Relaxed structures from a DFT study of an adlayer of CH3C on Cu(111)

They can include metastable forms and reference structures, such as a clean host or a free molecule. Learned potentials proposed many of the starting structures, and made any amorphous part.

A slab (C12Cu64H18), relaxed in rev-vdW-DF2 with the first 32 atoms held:
94
Lattice="10.2041 0 0 -5.102 8.837 0 0 0 22.5" pbc="T T F"
Cu 1.276 0.736 6
Cu 3.826 0.736 6
Cu 6.378 0.736 6
Cu 8.929 0.736 6
Cu 0 2.946 6
Cu 2.551 2.946 6
Cu 5.102 2.946 6
Cu 7.653 2.946 6
Cu -1.276 5.155 6
Cu 1.275 5.155 6
Cu 3.826 5.155 6
Cu 6.378 5.155 6
Cu -2.551 7.364 6
Cu 0 7.364 6
Cu 2.551 7.364 6
Cu 5.102 7.364 6
Cu 0 0 8.083
Cu 2.551 0 8.083
Cu 5.102 0 8.083
Cu 7.653 0 8.083
Cu -1.276 2.209 8.083
Cu 1.275 2.209 8.083
Cu 3.826 2.209 8.083
Cu 6.378 2.209 8.083
Cu -2.551 4.418 8.083
Cu 0 4.418 8.083
Cu 2.551 4.418 8.083
Cu 5.102 4.418 8.083
Cu -3.827 6.628 8.083
Cu -1.276 6.628 8.083
Cu 1.276 6.628 8.083
Cu 3.826 6.628 8.083
Cu -0.015 1.482 10.147
Cu 7.625 1.477 10.146
Cu -1.294 3.704 10.146
Cu 1.265 3.703 10.149
Cu 3.82 3.692 10.13
Cu 6.36 3.692 10.135
Cu 5.09 5.892 10.13
Cu 3.803 8.1 10.149
Cu 5.092 1.448 10.187
Cu 2.555 1.48 10.151
Cu -2.535 5.913 10.187
Cu -0.014 5.883 10.207
Cu 2.507 5.917 10.173
Cu -3.831 8.094 10.151
Cu -1.308 8.119 10.195
Cu 1.275 8.117 10.207
Cu 1.212 0.773 12.21
Cu 8.941 0.771 12.214
Cu -0.023 2.917 12.214
Cu 2.528 2.96 12.173
Cu 5.074 3.003 12.217
Cu 7.628 2.96 12.171
Cu 3.838 5.148 12.204
Cu 6.314 5.15 12.217
Cu -0.024 7.378 12.185
Cu 5.078 7.377 12.173
Cu 3.801 0.758 12.447
Cu 1.256 5.158 12.449
Cu -2.583 7.375 12.446
Cu 2.538 7.38 12.449
Cu 6.366 0.772 12.456
Cu -1.312 5.147 12.457
C 2.387 0.094 13.563
C 7.768 0.101 13.575
C 5.083 1.655 13.577
C -0.029 4.269 13.576
C -2.718 5.816 13.577
C 2.676 5.819 13.565
C 2.171 0.219 15.028
C 7.972 0.202 15.044
C 5.069 1.88 15.046
C -0.014 4.041 15.044
C -2.92 5.715 15.045
C 2.895 5.693 15.029
H 2.113 1.277 15.338
H 2.953 4.635 15.338
H 3.84 6.173 15.338
H -3.876 8.577 15.338
H 8.016 1.256 15.372
H 5.958 2.449 15.373
H 4.181 2.452 15.364
H -0.904 3.475 15.372
H 0.873 3.463 15.36
H 7.235 4.661 15.372
H 6.344 6.198 15.364
H 3.815 8.561 15.36
H 5.067 0.927 15.608
H -0.005 4.992 15.609
H -2.096 6.194 15.608
H 2.081 6.163 15.613
H -2.117 8.585 15.611
H 2.051 8.555 15.609

A slab (C14Cu64H21), relaxed in rev-vdW-DF2 with the first 32 atoms held:
99
Lattice="10.2041 0 0 -5.102 8.837 0 0 0 22.5" pbc="T T F"
Cu 1.276 0.736 6
Cu 3.826 0.736 6
Cu 6.378 0.736 6
Cu 8.929 0.736 6
Cu 0 2.946 6
Cu 2.551 2.946 6
Cu 5.102 2.946 6
Cu 7.653 2.946 6
Cu -1.276 5.155 6
Cu 1.275 5.155 6
Cu 3.826 5.155 6
Cu 6.378 5.155 6
Cu -2.551 7.364 6
Cu 0 7.364 6
Cu 2.551 7.364 6
Cu 5.102 7.364 6
Cu 0 0 8.083
Cu 2.551 0 8.083
Cu 5.102 0 8.083
Cu 7.653 0 8.083
Cu -1.276 2.209 8.083
Cu 1.275 2.209 8.083
Cu 3.826 2.209 8.083
Cu 6.378 2.209 8.083
Cu -2.551 4.418 8.083
Cu 0 4.418 8.083
Cu 2.551 4.418 8.083
Cu 5.102 4.418 8.083
Cu -3.827 6.628 8.083
Cu -1.276 6.628 8.083
Cu 1.276 6.628 8.083
Cu 3.826 6.628 8.083
Cu 5.073 1.508 10.127
Cu 7.652 1.502 10.128
Cu -0.026 5.877 10.128
Cu 2.546 5.874 10.133
Cu -1.32 8.109 10.127
Cu 1.259 8.11 10.097
Cu 3.84 8.113 10.133
Cu 0.005 1.493 10.196
Cu 2.511 1.496 10.19
Cu -1.292 3.691 10.222
Cu 1.26 3.667 10.196
Cu 3.808 3.693 10.238
Cu 6.361 3.679 10.169
Cu -2.557 5.907 10.169
Cu 5.07 5.91 10.166
Cu -3.844 8.111 10.238
Cu 3.823 0.739 12.148
Cu 6.353 0.697 12.136
Cu 6.349 5.171 12.146
Cu 0.022 7.404 12.136
Cu 2.473 7.409 12.142
Cu 8.877 0.738 12.157
Cu 1.248 5.199 12.157
Cu 1.248 0.737 12.435
Cu 5.076 2.936 12.395
Cu 7.608 2.942 12.387
Cu -0.041 2.969 12.426
Cu 2.536 2.97 12.435
Cu -1.296 5.194 12.387
Cu 3.787 5.194 12.403
Cu -2.554 7.391 12.395
Cu 5.051 7.379 12.403
C 6.339 2.018 13.508
C -1.128 6.754 13.508
C 3.613 6.753 13.517
C 1.236 2.232 13.643
C -1.347 3.722 13.616
C 3.852 3.719 13.634
C -3.844 8.06 13.634
C 6.346 1.672 14.954
C -0.824 6.92 14.954
C 3.304 6.933 14.96
C 1.244 2.228 15.124
C -1.455 3.783 15.091
C 3.954 3.788 15.109
C -3.852 7.938 15.109
H 5.456 1.075 15.223
H 7.229 1.064 15.219
H 0.143 6.455 15.218
H 2.336 6.47 15.224
H -0.748 7.988 15.225
H 3.226 8.002 15.223
H -2.374 4.314 15.398
H 4.876 4.318 15.411
H -3.85 6.874 15.411
H 0.36 1.714 15.537
H 2.133 1.715 15.528
H -1.49 2.78 15.545
H 1.247 3.25 15.537
H -0.603 4.315 15.547
H 6.351 2.561 15.608
H 3.989 2.788 15.572
H 3.106 4.328 15.563
H -1.593 6.473 15.608
H 4.069 6.489 15.621
H -4.742 8.403 15.564
H -2.967 8.406 15.571

A slab (C14Cu64H21), relaxed in rev-vdW-DF2 with the first 32 atoms held:
99
Lattice="10.2041 0 0 -5.102 8.837 0 0 0 22.5" pbc="T T F"
Cu 1.276 0.736 6
Cu 3.826 0.736 6
Cu 6.378 0.736 6
Cu 8.929 0.736 6
Cu 0 2.946 6
Cu 2.551 2.946 6
Cu 5.102 2.946 6
Cu 7.653 2.946 6
Cu -1.276 5.155 6
Cu 1.275 5.155 6
Cu 3.826 5.155 6
Cu 6.378 5.155 6
Cu -2.551 7.364 6
Cu 0 7.364 6
Cu 2.551 7.364 6
Cu 5.102 7.364 6
Cu 0 0 8.083
Cu 2.551 0 8.083
Cu 5.102 0 8.083
Cu 7.653 0 8.083
Cu -1.276 2.209 8.083
Cu 1.275 2.209 8.083
Cu 3.826 2.209 8.083
Cu 6.378 2.209 8.083
Cu -2.551 4.418 8.083
Cu 0 4.418 8.083
Cu 2.551 4.418 8.083
Cu 5.102 4.418 8.083
Cu -3.827 6.628 8.083
Cu -1.276 6.628 8.083
Cu 1.276 6.628 8.083
Cu 3.826 6.628 8.083
Cu 5.077 1.469 10.1
Cu 7.657 1.486 10.117
Cu 3.767 3.705 10.149
Cu 6.366 3.688 10.105
Cu -0.02 5.892 10.132
Cu -1.314 8.109 10.139
Cu 1.293 8.084 10.127
Cu -0.018 1.481 10.226
Cu 2.495 1.483 10.17
Cu -1.267 3.702 10.163
Cu 1.254 3.669 10.198
Cu -2.561 5.918 10.166
Cu 2.557 5.918 10.206
Cu 5.073 5.91 10.185
Cu 3.837 8.109 10.192
Cu -3.854 8.108 10.256
Cu 6.286 0.773 12.132
Cu 5.119 2.927 12.125
Cu 3.805 0.771 12.155
Cu 7.58 2.95 12.193
Cu 6.371 5.136 12.161
Cu 1.237 5.186 12.164
Cu 0.032 7.432 12.167
Cu 8.847 0.766 12.28
Cu 2.496 2.947 12.397
Cu -0.086 2.977 12.431
Cu 3.794 5.092 12.412
Cu -1.282 5.209 12.351
Cu -2.537 7.403 12.411
Cu 2.507 7.355 12.441
Cu 1.214 0.744 12.454
Cu 5.082 7.32 12.463
C 7.434 0.122 13.482
C 3.959 3.493 13.512
C -1.488 3.727 13.532
C -1.126 6.721 13.515
C 1.2 2.256 13.646
C 3.77 6.537 13.658
C -3.818 8.082 13.659
C 7.255 0.362 14.94
C 4.271 3.26 14.948
C -1.73 3.733 14.996
C -0.823 6.827 14.965
H 6.659 1.274 15.111
C 1.198 2.36 15.124
C 3.69 6.431 15.133
C -3.772 8.038 15.138
H 4.306 2.181 15.18
H 5.26 3.677 15.214
H 7.564 4.306 15.249
H 0.119 6.303 15.211
H -0.696 7.883 15.264
H 8.334 2.713 15.387
H 1.223 3.416 15.449
H 2.738 5.962 15.448
H 1.631 8.368 15.445
H 8.221 0.508 15.464
H 4.509 5.815 15.54
H -3.748 6.998 15.51
H -2.878 8.546 15.538
H 0.288 1.911 15.56
H 2.063 1.856 15.586
H 3.53 3.718 15.628
H -0.893 4.181 15.56
H -1.613 6.4 15.607
H 3.748 7.407 15.637
H -4.652 8.525 15.594

A slab (C14Cu64H21), relaxed in rev-vdW-DF2 with the first 32 atoms held:
99
Lattice="10.2041 0 0 -5.102 8.837 0 0 0 22.5" pbc="T T F"
Cu 1.276 0.736 6
Cu 3.826 0.736 6
Cu 6.378 0.736 6
Cu 8.929 0.736 6
Cu 0 2.946 6
Cu 2.551 2.946 6
Cu 5.102 2.946 6
Cu 7.653 2.946 6
Cu -1.276 5.155 6
Cu 1.275 5.155 6
Cu 3.826 5.155 6
Cu 6.378 5.155 6
Cu -2.551 7.364 6
Cu 0 7.364 6
Cu 2.551 7.364 6
Cu 5.102 7.364 6
Cu 0 0 8.083
Cu 2.551 0 8.083
Cu 5.102 0 8.083
Cu 7.653 0 8.083
Cu -1.276 2.209 8.083
Cu 1.275 2.209 8.083
Cu 3.826 2.209 8.083
Cu 6.378 2.209 8.083
Cu -2.551 4.418 8.083
Cu 0 4.418 8.083
Cu 2.551 4.418 8.083
Cu 5.102 4.418 8.083
Cu -3.827 6.628 8.083
Cu -1.276 6.628 8.083
Cu 1.276 6.628 8.083
Cu 3.826 6.628 8.083
Cu -0.003 1.474 10.121
Cu 2.562 1.477 10.147
Cu 7.633 1.497 10.139
Cu -1.307 3.686 10.139
Cu 1.278 3.704 10.136
Cu -3.825 8.088 10.147
Cu 3.808 8.086 10.136
Cu 5.091 1.485 10.195
Cu 3.829 3.701 10.178
Cu 6.348 3.698 10.201
Cu -2.568 5.894 10.195
Cu -0.01 5.891 10.157
Cu 2.522 5.907 10.185
Cu 5.086 5.879 10.178
Cu -1.298 8.113 10.161
Cu 1.27 8.108 10.157
Cu 1.255 0.747 12.168
Cu 8.969 0.777 12.177
Cu -0.017 2.888 12.176
Cu 2.469 2.962 12.231
Cu 0.003 7.361 12.199
Cu 5.046 7.425 12.232
Cu 6.369 0.78 12.287
Cu 7.637 2.953 12.299
Cu -1.32 5.139 12.286
Cu 3.784 5.178 12.29
Cu 3.809 0.74 12.376
Cu 5.045 2.968 12.42
Cu 1.218 5.15 12.383
Cu 6.328 5.191 12.421
Cu -2.565 7.376 12.376
Cu 2.525 7.413 12.384
C 7.758 0.142 13.49
C -0.074 4.253 13.489
C -1.197 8.053 13.535
C 3.666 2.237 13.554
C 6.389 3.674 13.597
C 2.519 5.906 13.571
C 6.272 6.75 13.554
C 7.926 0.298 14.96
C 3.487 2.264 15.025
C -0.126 4.029 14.958
C 6.159 6.892 15.025
C -0.996 7.936 14.996
C 6.421 3.654 15.078
C 2.5 5.915 15.051
H 8.129 1.35 15.22
H -0.947 3.341 15.219
H 2.526 1.802 15.319
H 0.803 3.574 15.343
H -0.938 6.876 15.302
H -4.126 7.955 15.319
H -0.048 8.414 15.303
H 3.671 8.543 15.348
H 3.484 3.297 15.41
H 5.263 6.377 15.41
H 6.433 2.622 15.468
H 5.545 4.157 15.525
H 7.319 4.165 15.469
H 2.484 4.894 15.467
H -0.291 4.964 15.528
H 1.612 6.437 15.454
H 3.385 6.421 15.47
H 1.925 8.826 15.527
H 4.29 1.73 15.566
H -3.182 6.464 15.566
H -1.804 8.403 15.588

A slab (C14Cu64H21), relaxed in rev-vdW-DF2 with the first 32 atoms held:
99
Lattice="10.2041 0 0 -5.102 8.837 0 0 0 22.5" pbc="T T F"
Cu 1.276 0.736 6
Cu 3.826 0.736 6
Cu 6.378 0.736 6
Cu 8.929 0.736 6
Cu 0 2.946 6
Cu 2.551 2.946 6
Cu 5.102 2.946 6
Cu 7.653 2.946 6
Cu -1.276 5.155 6
Cu 1.275 5.155 6
Cu 3.826 5.155 6
Cu 6.378 5.155 6
Cu -2.551 7.364 6
Cu 0 7.364 6
Cu 2.551 7.364 6
Cu 5.102 7.364 6
Cu 0 0 8.083
Cu 2.551 0 8.083
Cu 5.102 0 8.083
Cu 7.653 0 8.083
Cu -1.276 2.209 8.083
Cu 1.275 2.209 8.083
Cu 3.826 2.209 8.083
Cu 6.378 2.209 8.083
Cu -2.551 4.418 8.083
Cu 0 4.418 8.083
Cu 2.551 4.418 8.083
Cu 5.102 4.418 8.083
Cu -3.827 6.628 8.083
Cu -1.276 6.628 8.083
Cu 1.276 6.628 8.083
Cu 3.826 6.628 8.083
Cu 2.531 1.48 10.148
Cu 7.628 1.468 10.139
Cu -1.273 3.659 10.145
Cu 6.339 3.682 10.144
Cu -2.593 5.889 10.114
Cu 0.011 5.888 10.142
Cu -3.863 8.133 10.126
Cu -1.29 8.105 10.116
Cu 0.005 1.501 10.188
Cu 5.091 1.483 10.171
Cu 1.268 3.712 10.194
Cu 3.805 3.688 10.212
Cu 5.053 5.897 10.168
Cu 1.282 8.109 10.167
Cu 3.807 8.085 10.168
Cu 2.532 5.895 10.26
Cu -1.373 5.189 12.139
Cu 3.771 0.695 12.228
Cu 8.942 0.788 12.184
Cu 7.621 2.967 12.163
Cu 6.368 5.164 12.229
Cu -2.531 7.343 12.152
Cu -0.04 7.375 12.155
Cu 2.527 2.933 12.271
Cu 5.105 7.369 12.274
Cu 1.233 0.731 12.387
Cu 6.366 0.741 12.358
Cu 5.074 2.919 12.398
Cu 2.555 7.408 12.429
Cu -0.087 2.988 12.458
Cu 1.21 5.214 12.457
Cu 3.8 5.157 12.462
C 7.738 0.146 13.535
C 5.015 1.367 13.539
C -3.702 8.005 13.483
C 1.263 2.21 13.581
C 5.196 4.421 13.568
C -0.259 4.588 13.55
C 2.519 5.935 13.667
C -3.515 7.798 14.943
C 7.978 0.358 14.984
C 4.895 1.228 15.01
C 5.369 4.437 15.043
C -0.619 4.781 14.982
C 1.347 2.247 15.061
C 2.513 5.997 15.146
H 7.969 1.436 15.23
H -0.931 5.824 15.169
H -3.303 6.74 15.168
H 4.842 0.163 15.303
H 6.33 3.984 15.346
H -1.461 4.13 15.276
H -2.659 8.375 15.336
H 3.866 8.808 15.28
H 2.017 1.463 15.446
H 3.983 1.72 15.385
H 1.748 3.209 15.42
H 5.349 5.464 15.443
H 0.365 2.098 15.548
H 1.611 6.503 15.534
H 3.391 6.541 15.536
H -4.404 8.094 15.534
H 5.745 1.675 15.556
H 4.567 3.879 15.56
H 2.541 4.989 15.597
H 2.125 8.703 15.628
H 0.215 4.565 15.672

A slab (C16Cu64H24), relaxed in rev-vdW-DF2 with the first 32 atoms held:
104
Lattice="10.2041 0 0 -5.102 8.837 0 0 0 22.5" pbc="T T F"
Cu 1.276 0.736 6
Cu 3.826 0.736 6
Cu 6.378 0.736 6
Cu 8.929 0.736 6
Cu 0 2.946 6
Cu 2.551 2.946 6
Cu 5.102 2.946 6
Cu 7.653 2.946 6
Cu -1.276 5.155 6
Cu 1.275 5.155 6
Cu 3.826 5.155 6
Cu 6.378 5.155 6
Cu -2.551 7.364 6
Cu 0 7.364 6
Cu 2.551 7.364 6
Cu 5.102 7.364 6
Cu 0 0 8.083
Cu 2.551 0 8.083
Cu 5.102 0 8.083
Cu 7.653 0 8.083
Cu -1.276 2.209 8.083
Cu 1.275 2.209 8.083
Cu 3.826 2.209 8.083
Cu 6.378 2.209 8.083
Cu -2.551 4.418 8.083
Cu 0 4.418 8.083
Cu 2.551 4.418 8.083
Cu 5.102 4.418 8.083
Cu -3.827 6.628 8.083
Cu -1.276 6.628 8.083
Cu 1.276 6.628 8.083
Cu 3.826 6.628 8.083
Cu -0.025 1.488 10.166
Cu 2.539 1.474 10.155
Cu 5.086 1.482 10.167
Cu 7.647 1.482 10.155
Cu -1.287 3.683 10.155
Cu 1.26 3.691 10.167
Cu 3.82 3.692 10.155
Cu 6.352 3.697 10.165
Cu -2.567 5.901 10.167
Cu -0.006 5.901 10.155
Cu 2.526 5.906 10.166
Cu 5.09 5.892 10.155
Cu -3.833 8.11 10.155
Cu -1.301 8.115 10.166
Cu 1.264 8.101 10.155
Cu 3.811 8.11 10.167
Cu 1.254 0.749 12.235
Cu 6.329 0.764 12.245
Cu 2.502 2.974 12.245
Cu 7.632 2.958 12.235
Cu -1.324 5.183 12.244
Cu 3.805 5.167 12.235
Cu -0.021 7.376 12.235
Cu 5.053 7.392 12.245
Cu 3.793 0.755 12.347
Cu 8.896 0.756 12.348
Cu -0.034 2.965 12.347
Cu 5.069 2.966 12.348
Cu 1.243 5.175 12.348
Cu 6.343 5.174 12.347
Cu -2.584 7.384 12.348
Cu 2.517 7.384 12.347
C 7.573 0.047 13.538
C 0.021 1.462 13.538
C 3.746 2.256 13.538
C 6.399 3.671 13.538
C -0.081 4.465 13.538
C 2.572 5.88 13.538
C 6.297 6.674 13.538
C -1.255 8.089 13.538
C 7.511 0.083 15.013
C 0.093 1.422 15.012
C 3.684 2.291 15.013
C 6.47 3.631 15.012
C -0.142 4.501 15.013
C 2.644 5.841 15.012
C 6.235 6.709 15.013
C -1.183 8.049 15.012
H 0.119 0.388 15.391
H 7.491 1.115 15.395
H 2.784 1.785 15.397
H 0.997 1.927 15.388
H 6.495 2.596 15.39
H 3.662 3.324 15.396
H -1.043 3.996 15.397
H 7.375 4.134 15.389
H 2.669 4.806 15.39
H -0.163 5.534 15.395
H 5.334 6.203 15.396
H 3.548 6.345 15.389
H -1.16 7.015 15.39
H -3.992 7.742 15.396
H 1.508 8.416 15.397
H -0.279 8.552 15.389
H 4.548 1.798 15.493
H -0.767 1.914 15.5
H 0.721 4.008 15.493
H 5.611 4.122 15.5
H -3.106 6.217 15.493
H 1.784 6.332 15.5
H 3.272 8.426 15.493
H -2.043 8.541 15.5

A slab (C16Cu64H24), relaxed in rev-vdW-DF2 with the first 32 atoms held:
104
Lattice="10.2041 0 0 -5.102 8.837 0 0 0 22.5" pbc="T T F"
Cu 1.276 0.736 6
Cu 3.826 0.736 6
Cu 6.378 0.736 6
Cu 8.929 0.736 6
Cu 0 2.946 6
Cu 2.551 2.946 6
Cu 5.102 2.946 6
Cu 7.653 2.946 6
Cu -1.276 5.155 6
Cu 1.275 5.155 6
Cu 3.826 5.155 6
Cu 6.378 5.155 6
Cu -2.551 7.364 6
Cu 0 7.364 6
Cu 2.551 7.364 6
Cu 5.102 7.364 6
Cu 0 0 8.083
Cu 2.551 0 8.083
Cu 5.102 0 8.083
Cu 7.653 0 8.083
Cu -1.276 2.209 8.083
Cu 1.275 2.209 8.083
Cu 3.826 2.209 8.083
Cu 6.378 2.209 8.083
Cu -2.551 4.418 8.083
Cu 0 4.418 8.083
Cu 2.551 4.418 8.083
Cu 5.102 4.418 8.083
Cu -3.827 6.628 8.083
Cu -1.276 6.628 8.083
Cu 1.276 6.628 8.083
Cu 3.826 6.628 8.083
Cu -0.027 1.488 10.166
Cu 2.538 1.474 10.155
Cu 5.085 1.483 10.166
Cu 7.645 1.484 10.155
Cu -1.289 3.684 10.155
Cu 1.258 3.692 10.167
Cu 3.819 3.693 10.155
Cu 6.351 3.698 10.166
Cu -2.568 5.901 10.166
Cu -0.008 5.902 10.155
Cu 2.524 5.907 10.166
Cu 5.089 5.893 10.155
Cu -3.834 8.111 10.155
Cu -1.302 8.116 10.165
Cu 1.263 8.102 10.154
Cu 3.809 8.111 10.166
Cu 1.251 0.751 12.236
Cu 6.325 0.767 12.243
Cu 2.498 2.976 12.244
Cu 7.628 2.96 12.236
Cu -1.328 5.185 12.244
Cu 3.802 5.169 12.235
Cu -0.024 7.378 12.235
Cu 5.049 7.395 12.243
Cu 3.789 0.758 12.347
Cu 8.891 0.758 12.347
Cu -0.037 2.967 12.348
Cu 5.065 2.967 12.347
Cu 1.238 5.176 12.347
Cu 6.34 5.176 12.347
Cu -2.588 7.386 12.346
Cu 2.514 7.385 12.347
C 7.566 0.05 13.537
C 0.015 1.464 13.538
C 3.74 2.259 13.538
C 6.393 3.673 13.538
C -0.086 4.468 13.538
C 2.567 5.882 13.538
C 6.292 6.678 13.537
C -1.259 8.091 13.537
C 7.503 0.086 15.012
C 0.083 1.423 15.012
C 3.677 2.294 15.013
C 6.461 3.634 15.012
C -0.148 4.504 15.013
C 2.637 5.842 15.011
C 6.23 6.716 15.012
C -1.19 8.051 15.011
H 0.098 0.389 15.391
H 7.484 1.119 15.394
H 2.773 1.794 15.394
H 0.989 1.92 15.392
H 6.477 2.6 15.391
H 3.66 3.327 15.395
H -1.052 4.006 15.396
H 7.367 4.132 15.391
H 2.656 4.808 15.39
H -0.162 5.537 15.395
H 5.324 6.219 15.395
H 3.542 6.342 15.39
H -1.171 7.016 15.389
H -3.988 7.749 15.393
H 1.497 8.422 15.394
H -0.284 8.55 15.389
H 4.537 1.797 15.494
H -0.775 1.922 15.497
H 0.712 4.005 15.494
H 5.603 4.132 15.497
H -3.116 6.216 15.494
H 1.779 6.338 15.498
H 3.26 8.427 15.494
H -2.048 8.547 15.497

A slab (C16Cu64H24), relaxed in rev-vdW-DF2 with the first 32 atoms held:
104
Lattice="10.2041 0 0 -5.102 8.837 0 0 0 22.5" pbc="T T F"
Cu 1.276 0.736 6
Cu 3.826 0.736 6
Cu 6.378 0.736 6
Cu 8.929 0.736 6
Cu 0 2.946 6
Cu 2.551 2.946 6
Cu 5.102 2.946 6
Cu 7.653 2.946 6
Cu -1.276 5.155 6
Cu 1.275 5.155 6
Cu 3.826 5.155 6
Cu 6.378 5.155 6
Cu -2.551 7.364 6
Cu 0 7.364 6
Cu 2.551 7.364 6
Cu 5.102 7.364 6
Cu 0 0 8.083
Cu 2.551 0 8.083
Cu 5.102 0 8.083
Cu 7.653 0 8.083
Cu -1.276 2.209 8.083
Cu 1.275 2.209 8.083
Cu 3.826 2.209 8.083
Cu 6.378 2.209 8.083
Cu -2.551 4.418 8.083
Cu 0 4.418 8.083
Cu 2.551 4.418 8.083
Cu 5.102 4.418 8.083
Cu -3.827 6.628 8.083
Cu -1.276 6.628 8.083
Cu 1.276 6.628 8.083
Cu 3.826 6.628 8.083
Cu -0.017 1.47 10.158
Cu 2.534 1.483 10.198
Cu 5.086 1.47 10.158
Cu 7.636 1.483 10.198
Cu -1.303 3.698 10.154
Cu 1.27 3.698 10.158
Cu 3.799 3.698 10.154
Cu 6.372 3.698 10.158
Cu -2.568 5.888 10.158
Cu -0.017 5.901 10.198
Cu 2.534 5.888 10.158
Cu 5.085 5.901 10.198
Cu -3.854 8.117 10.154
Cu -1.281 8.116 10.158
Cu 1.248 8.116 10.154
Cu 3.821 8.116 10.158
Cu -0.027 2.961 12.133
Cu 5.075 2.961 12.133
Cu -2.578 7.379 12.133
Cu 2.524 7.379 12.133
Cu 1.249 0.751 12.34
Cu 3.799 0.752 12.347
Cu 6.351 0.751 12.34
Cu 8.901 0.752 12.347
Cu 2.525 2.961 12.34
Cu 7.626 2.961 12.34
Cu -1.303 5.169 12.34
Cu 1.247 5.17 12.347
Cu 3.799 5.17 12.34
Cu 6.349 5.171 12.348
Cu -0.027 7.38 12.34
Cu 5.075 7.38 12.34
C 5.073 0.016 13.572
C 10.175 0.017 13.572
C 2.526 1.487 13.572
C 7.628 1.487 13.572
C 2.522 4.435 13.572
C 7.624 4.435 13.572
C -0.026 5.905 13.572
C 5.076 5.906 13.572
C 5.073 0.016 15.044
C 10.175 0.017 15.044
C 2.522 1.49 15.043
C 7.623 1.49 15.043
C 2.521 4.435 15.044
C 7.623 4.435 15.044
C -0.03 5.908 15.043
C 5.072 5.909 15.043
H 2.522 0.471 15.46
H 7.623 0.471 15.46
H -0.031 1.037 15.458
H 5.071 1.036 15.458
H 1.639 2 15.457
H 3.405 1.999 15.459
H 6.74 2 15.457
H 8.506 1.999 15.459
H -1.7 3.926 15.463
H 1.637 3.927 15.458
H 3.403 3.927 15.462
H 6.739 3.927 15.458
H -0.03 4.889 15.459
H 5.072 4.89 15.46
H -2.583 5.455 15.458
H 2.519 5.455 15.458
H -0.914 6.418 15.456
H 0.852 6.417 15.46
H 4.188 6.419 15.456
H 5.954 6.418 15.459
H -4.25 8.345 15.462
H -0.913 8.345 15.458
H 0.852 8.344 15.462
H 4.189 8.346 15.458

A slab (C16Cu64H24), relaxed in rev-vdW-DF2 with the first 32 atoms held:
104
Lattice="10.2041 0 0 -5.102 8.837 0 0 0 22.5" pbc="T T F"
Cu 1.276 0.736 6
Cu 3.826 0.736 6
Cu 6.378 0.736 6
Cu 8.929 0.736 6
Cu 0 2.946 6
Cu 2.551 2.946 6
Cu 5.102 2.946 6
Cu 7.653 2.946 6
Cu -1.276 5.155 6
Cu 1.275 5.155 6
Cu 3.826 5.155 6
Cu 6.378 5.155 6
Cu -2.551 7.364 6
Cu 0 7.364 6
Cu 2.551 7.364 6
Cu 5.102 7.364 6
Cu 0 0 8.083
Cu 2.551 0 8.083
Cu 5.102 0 8.083
Cu 7.653 0 8.083
Cu -1.276 2.209 8.083
Cu 1.275 2.209 8.083
Cu 3.826 2.209 8.083
Cu 6.378 2.209 8.083
Cu -2.551 4.418 8.083
Cu 0 4.418 8.083
Cu 2.551 4.418 8.083
Cu 5.102 4.418 8.083
Cu -3.827 6.628 8.083
Cu -1.276 6.628 8.083
Cu 1.276 6.628 8.083
Cu 3.826 6.628 8.083
Cu 2.546 1.473 10.143
Cu -2.569 5.885 10.133
Cu -0.008 5.88 10.138
Cu -3.846 8.124 10.131
Cu -1.295 8.118 10.128
Cu -0.031 1.495 10.169
Cu 5.117 1.482 10.195
Cu 7.63 1.462 10.216
Cu -1.302 3.663 10.153
Cu 1.26 3.693 10.168
Cu 3.824 3.686 10.156
Cu 6.344 3.7 10.174
Cu 2.524 5.914 10.169
Cu 5.092 5.897 10.159
Cu 1.283 8.108 10.166
Cu 3.812 8.115 10.199
Cu -0.054 7.325 12.141
Cu 1.262 0.753 12.234
Cu 2.501 2.956 12.231
Cu -1.346 5.193 12.206
Cu 3.822 5.175 12.216
Cu -2.551 7.389 12.197
Cu 3.754 0.723 12.289
Cu -0.04 3.02 12.349
Cu 7.61 2.954 12.251
Cu 5.103 7.409 12.267
Cu 8.929 0.796 12.39
Cu 5.04 2.978 12.376
Cu 1.272 5.194 12.383
Cu 6.35 5.18 12.371
Cu 2.571 7.394 12.388
Cu 6.335 0.742 12.501
C 0.087 1.535 13.547
C 3.723 2.185 13.538
C -0.109 4.539 13.53
C -3.781 6.713 13.501
C -0.178 8.67 13.513
C 6.378 3.666 13.558
C 2.623 5.877 13.556
C 7.712 0.032 13.655
C -0.332 8.302 14.939
C 0.249 1.576 15.015
C 3.538 2.175 15.004
C 6.429 3.629 15.035
C -0.278 4.627 14.998
C 2.801 5.791 15.019
C -3.686 6.825 14.978
C 7.828 0.037 15.127
H 0.234 7.381 15.154
H -1.385 8.09 15.181
H 2.971 1.294 15.341
H 1.061 2.254 15.307
H 2.969 3.059 15.335
H -0.613 5.631 15.307
H 3.698 6.344 15.342
H -3.59 7.878 15.294
H 0.482 0.585 15.441
H 6.48 2.591 15.41
H -1.038 3.914 15.355
H 7.312 4.155 15.429
H 2.94 4.75 15.351
H -2.811 6.287 15.387
H 7.733 1.058 15.538
H -0.657 1.934 15.532
H 5.545 4.105 15.501
H 5.629 6.416 15.494
H 3.7 8.482 15.46
H 5.122 0.235 15.648
H 4.483 2.186 15.572
H 0.646 4.405 15.562
H 1.949 6.196 15.597
H 1.959 8.265 15.624
